Relaxed point defects in KMgAs (P4/nmm)

Each is one defect in a periodic cell, named by the atoms that it adds and removes. Nearby atoms may have rearranged, and its site needn't be the most stable one. Unless it was free, the lattice is the bulk crystal's, which may come from another functional.

One Mg vacancy (As20K20Mg19, net moment 2 μB), relaxed in r2SCAN+rVV10:
59
Lattice="4.5311 9.0622 -7.698 9.0622 18.1243 0 4.5311 -13.5932 15.3961" pbc="T T T"
K 5.798 10.196 -5.053
K 10.183 19.261 -4.93
K 7.933 12.473 -2.768
K 12.461 21.389 -2.645
As 5.671 5.665 -1.479
As 5.673 10.199 -1.492
As 10.188 14.725 -1.479
As 10.096 19.256 -1.484
Mg 5.634 3.37 0.004
Mg 3.4 5.688 -0.016
Mg 7.912 5.662 0.02
Mg 5.668 7.938 -0.006
Mg 7.929 10.195 0
Mg 10.191 12.452 -0.006
Mg 7.947 14.728 0.02
Mg 12.459 14.702 -0.016
Mg 10.225 17.02 0.004
As 7.927 3.4 1.488
As 3.397 3.497 1.484
As 7.926 7.939 1.492
As 12.463 12.443 1.469
As 7.933 12.451 1.492
As 12.461 16.893 1.484
K 5.53 1.132 2.645
K 5.686 5.694 2.778
K 10.184 5.682 2.789
K 10.207 10.191 2.768
K 10.173 14.696 2.778
K 14.744 14.716 2.757
K 3.394 -1.145 4.93
K 7.899 -1.111 4.92
K 7.912 3.387 4.909
K 12.491 7.908 4.92
K 12.471 12.478 4.941
K 7.929 8.063 5.053
As 5.647 -3.401 6.23
As 5.655 1.129 6.206
As 10.194 1.13 6.21
As 10.196 5.667 6.21
As 10.294 10.196 6.214
As 14.743 10.197 6.23
Mg 5.664 -5.664 7.72
Mg 7.906 -3.397 7.714
Mg 10.223 -1.163 7.694
Mg 5.655 -1.129 7.704
Mg 7.931 1.116 7.678
Mg 10.195 3.398 7.676
Mg 12.459 5.681 7.678
Mg 14.735 7.926 7.704
Mg 10.167 7.959 7.694
Mg 12.484 10.193 7.714
As 7.932 -5.665 9.186
As 7.929 -1.126 9.177
As 12.458 3.416 9.167
As 12.461 7.922 9.177
K 5.675 -7.947 10.487
K 10.177 1.143 10.455
K 7.947 -5.652 12.607
K 12.45 3.381 12.639
